Relaxed structures from a DFT study of these cases:
- the reaction CoCl2* + PMe3(g) → CoCl2(PMe3)* at the added Co atom (originally bonded to 3 Co) on Co(0001) with an adatom
- the reaction CoCl2(PMe3)* → CoCl2(PMe3)(g) at the added Co atom (originally bonded to 3 Co) on Co(0001) with an adatom
- the reaction Co* + 2 HCl(g) + PMe3(g) → CoCl2(PMe3)(g) + H2(g) at the added Co atom (originally bonded to 3 Co) on Co(0001) with an adatom
- the etch reaction Co(s) + 2 HCl(g) + PMe3(g) → CoCl2(PMe3)(g) + H2(g) of bulk Co (P63/mmc)
- the added Co atom (originally bonded to 3 Co) carrying 2 Cl on Co(0001) with an adatom
- the added Co atom (originally bonded to 3 Co) carrying 2 Cl and 1 PMe3 on Co(0001) with an adatom

They can include metastable forms and reference structures, such as a clean host or a free molecule. Learned potentials proposed many of the starting structures, and made any amorphous part.

A slab (C3Cl2Co76H9P, net moment 132.7 μB), relaxed in r2SCAN+rVV10 with the first 25 atoms held:
91
Lattice="12.3167 0 0 6.1583 10.6666 0 0 0 25" pbc="T T F"
Co 0 0 6
Co 2.463 0 6
Co 4.927 0 6
Co 7.39 0 6
Co 9.853 0 6
Co 1.232 2.133 6
Co 3.695 2.133 6
Co 6.158 2.133 6
Co 8.622 2.133 6
Co 11.085 2.133 6
Co 2.463 4.267 6
Co 4.927 4.267 6
Co 7.39 4.267 6
Co 9.853 4.267 6
Co 12.317 4.267 6
Co 3.695 6.4 6
Co 6.158 6.4 6
Co 8.622 6.4 6
Co 11.085 6.4 6
Co 13.548 6.4 6
Co 4.927 8.533 6
Co 7.39 8.533 6
Co 9.853 8.533 6
Co 12.317 8.533 6
Co 14.78 8.533 6
Co 4.926 1.43 7.938
Co 7.387 1.43 7.941
Co 11.138 3.536 7.938
Co 8.604 3.574 7.914
Co 13.559 3.569 7.943
Co 14.775 5.691 7.931
Co 8.609 7.812 7.927
Co 13.565 7.836 7.949
Co 7.396 9.94 7.948
Co 9.85 9.975 7.93
Co 12.332 9.967 7.938
Co 14.783 9.956 7.943
Co 17.248 9.957 7.931
Co 2.491 1.412 7.954
Co 9.892 1.443 7.951
Co 12.323 1.419 7.977
Co 3.714 3.554 7.956
Co 6.151 3.561 7.968
Co 4.93 5.676 7.963
Co 7.395 5.676 7.985
Co 9.867 5.717 7.971
Co 12.317 5.693 8.003
Co 6.177 7.796 7.965
Co 11.09 7.829 7.96
Co 15.996 7.836 7.953
Co 9.849 4.177 9.787
Co 2.456 0 9.928
Co 4.922 0.014 9.873
Co 1.253 2.118 9.893
Co 3.687 2.147 9.933
Co 6.13 2.132 9.909
Co 8.583 2.089 9.881
Co 4.894 4.247 9.924
Co 14.759 4.283 9.903
Co 3.694 6.398 9.899
Co 13.549 6.418 9.915
Co 4.925 8.526 9.91
Co 9.833 8.55 9.864
Co 7.386 8.573 9.91
Co 12.348 8.558 9.884
Co 13.567 10.656 9.918
Co 16.003 10.653 9.894
Co 18.469 10.664 9.927
Co 7.382 4.205 10.004
Co 12.312 4.25 10.002
Co 6.128 6.416 10.004
Co 8.619 6.443 9.97
Co 14.785 8.532 9.958
Co 11.076 2.057 10.067
Co 11.136 6.497 10.222
Co 9.781 5.328 11.772
Cl 7.444 5.578 12.015
Cl 11.146 3.354 12.075
H 12.36 9.141 12.379
H 13.859 6.666 12.515
P 11.453 6.887 12.462
H 10.616 9.161 12.678
C 11.549 8.654 12.93
H 13.072 5.165 13.029
C 13.039 6.251 13.108
H 9.914 5.36 13.843
C 10.31 6.391 13.876
H 9.47 7.082 13.939
H 11.74 8.735 14.004
H 13.162 6.554 14.151
H 10.894 6.437 14.798

A slab (C3Cl2Co76H9P, net moment 132.8 μB), relaxed in r2SCAN+rVV10 with the first 25 atoms held:
91
Lattice="12.3167 0 0 6.1583 10.6666 0 0 0 25" pbc="T T F"
Co 0 0 6
Co 2.463 0 6
Co 4.927 0 6
Co 7.39 0 6
Co 9.853 0 6
Co 1.232 2.133 6
Co 3.695 2.133 6
Co 6.158 2.133 6
Co 8.622 2.133 6
Co 11.085 2.133 6
Co 2.463 4.267 6
Co 4.927 4.267 6
Co 7.39 4.267 6
Co 9.853 4.267 6
Co 12.317 4.267 6
Co 3.695 6.4 6
Co 6.158 6.4 6
Co 8.622 6.4 6
Co 11.085 6.4 6
Co 13.548 6.4 6
Co 4.927 8.533 6
Co 7.39 8.533 6
Co 9.853 8.533 6
Co 12.317 8.533 6
Co 14.78 8.533 6
Co 2.461 1.432 7.937
Co 9.827 1.428 7.929
Co 12.325 1.425 7.939
Co 11.107 3.545 7.894
Co 13.558 3.584 7.949
Co 4.911 5.687 7.922
Co 14.777 5.675 7.949
Co 6.143 7.836 7.937
Co 11.105 7.806 7.945
Co 12.312 9.943 7.941
Co 14.772 9.943 7.931
Co 7.379 9.96 7.941
Co 9.822 9.958 7.932
Co 17.233 9.952 7.946
Co 4.905 1.404 7.956
Co 7.385 1.417 7.98
Co 8.6 3.546 7.977
Co 3.67 3.558 7.954
Co 6.141 3.561 7.964
Co 7.391 5.697 7.966
Co 9.824 5.739 7.969
Co 12.309 5.681 8.037
Co 8.613 7.83 7.966
Co 13.54 7.816 7.951
Co 16.026 7.837 7.964
Co 9.934 4.244 9.769
Co 2.48 0.002 9.892
Co 12.306 0.005 9.898
Co 1.251 2.138 9.888
Co 3.693 2.148 9.923
Co 6.141 2.136 9.94
Co 11.08 2.096 9.863
Co 4.885 4.289 9.895
Co 14.777 4.268 9.95
Co 6.141 6.396 9.874
Co 13.599 6.428 9.917
Co 16.004 6.407 9.927
Co 9.868 8.513 9.885
Co 12.301 8.515 9.923
Co 14.788 8.53 9.925
Co 17.236 8.534 9.936
Co 7.36 8.553 9.889
Co 11.097 10.644 9.894
Co 13.553 10.634 9.884
Co 16.014 10.661 9.89
Co 7.376 4.267 10.048
Co 11.097 6.371 10.045
Co 8.629 2.111 10.06
Co 12.353 4.228 10.065
Co 8.527 6.488 10.257
Co 9.044 4.775 11.79
Cl 7.648 2.933 12.118
Cl 11.394 4.994 12.136
H 6.891 8.918 12.392
P 8.416 7.025 12.47
H 9.789 9.017 12.47
H 6.027 7.41 12.726
H 10.717 7.607 13.002
C 6.929 7.98 12.954
C 9.754 8.11 13.08
H 9.072 5.005 13.899
C 8.323 5.814 13.904
H 7.331 5.369 13.953
H 6.973 8.199 14.025
H 9.559 8.383 14.12
H 8.517 6.38 14.818

A slab (C3Cl2Co76H9P, net moment 132.9 μB), relaxed in r2SCAN+rVV10 with the first 25 atoms held:
91
Lattice="12.3167 0 0 6.1583 10.6666 0 0 0 25" pbc="T T F"
Co 0 0 6
Co 2.463 0 6
Co 4.927 0 6
Co 7.39 0 6
Co 9.853 0 6
Co 1.232 2.133 6
Co 3.695 2.133 6
Co 6.158 2.133 6
Co 8.622 2.133 6
Co 11.085 2.133 6
Co 2.463 4.267 6
Co 4.927 4.267 6
Co 7.39 4.267 6
Co 9.853 4.267 6
Co 12.317 4.267 6
Co 3.695 6.4 6
Co 6.158 6.4 6
Co 8.622 6.4 6
Co 11.085 6.4 6
Co 13.548 6.4 6
Co 4.927 8.533 6
Co 7.39 8.533 6
Co 9.853 8.533 6
Co 12.317 8.533 6
Co 14.78 8.533 6
Co 3.696 3.524 7.938
Co 8.61 3.553 7.948
Co 11.092 3.559 7.943
Co 7.389 5.671 7.948
Co 12.313 5.661 7.948
Co 14.786 5.687 7.925
Co 8.636 7.828 7.949
Co 11.064 7.845 7.925
Co 17.227 9.929 7.934
Co 7.383 9.959 7.93
Co 12.313 9.95 7.933
Co 2.423 1.428 7.955
Co 4.933 1.414 7.954
Co 7.372 1.408 7.951
Co 9.856 1.433 7.953
Co 12.3 1.435 7.954
Co 6.158 3.522 7.963
Co 13.524 3.547 7.97
Co 4.937 5.658 7.969
Co 9.846 5.698 7.952
Co 6.181 7.794 7.959
Co 13.563 7.817 7.952
Co 15.993 7.812 7.952
Co 14.78 9.919 7.955
Co 9.834 9.952 7.961
Co 7.393 0.002 9.938
Co 9.838 0.005 9.901
Co 12.325 0.018 9.887
Co 1.281 2.121 9.929
Co 3.705 2.114 9.929
Co 8.583 2.102 9.885
Co 4.902 4.245 9.896
Co 9.847 4.239 9.906
Co 14.777 4.279 9.891
Co 8.622 6.437 9.948
Co 13.56 6.426 9.91
Co 16.01 6.429 9.912
Co 11.149 6.502 9.875
Co 17.236 8.538 9.91
Co 7.404 8.583 9.879
Co 12.344 8.559 9.934
Co 8.657 10.656 9.948
Co 11.08 10.658 9.921
Co 6.148 2.138 9.963
Co 11.098 2.099 9.994
Co 7.373 4.227 9.979
Co 12.353 4.3 10.024
Co 6.118 6.433 10.027
Co 9.855 8.513 10.029
Co 14.783 8.549 10.003
Co 10.044 5.869 11.753
Cl 7.478 5.638 11.922
Cl 10.996 3.615 11.96
H 10.416 9.234 12.946
H 12.853 7.71 12.975
P 10.667 6.937 13.623
H 8.951 8.634 13.726
H 12.944 6.144 13.783
C 12.467 7.126 13.812
C 10.04 8.637 13.78
H 10.36 9.087 14.723
H 12.713 7.625 14.752
H 10.57 5.146 15.241
H 9.067 6.075 15.215
C 10.154 6.152 15.189
H 10.496 6.73 16.05

A molecule (C3Cl2CoH9P, net moment 3 μB), relaxed in r2SCAN+rVV10:
16
C3Cl2CoH9P
Co -0.558 -1.508 1.809
Cl 1.093 -2.544 2.65
Cl -2.679 -1.213 1.901
P 0.013 -0.087 0.093
C -0.849 -0.476 -1.458
C -0.451 1.637 0.43
C 1.772 -0.02 -0.352
H -1.923 -0.475 -1.271
H -0.609 0.255 -2.233
H -0.561 -1.47 -1.799
H 0.099 2.003 1.297
H -1.516 1.676 0.657
H -0.234 2.275 -0.429
H 1.947 0.681 -1.17
H 2.351 0.282 0.52
H 2.105 -1.015 -0.646

A molecule (C3Cl2CoH9P, net moment 1 μB), relaxed in r2SCAN+rVV10:
16
C3Cl2CoH9P
Co -0.659 -1.431 1.676
Cl 1.156 -2.28 2.307
Cl -2.719 -0.983 1.53
P -0.031 -0.129 0.144
C -0.804 -0.498 -1.455
C -0.464 1.602 0.475
C 1.747 -0.096 -0.204
H -1.886 -0.447 -1.343
H -0.471 0.216 -2.211
H -0.533 -1.506 -1.767
H 0.022 1.93 1.394
H -1.543 1.676 0.606
H -0.142 2.239 -0.351
H 1.96 0.607 -1.012
H 2.287 0.196 0.695
H 2.079 -1.095 -0.484
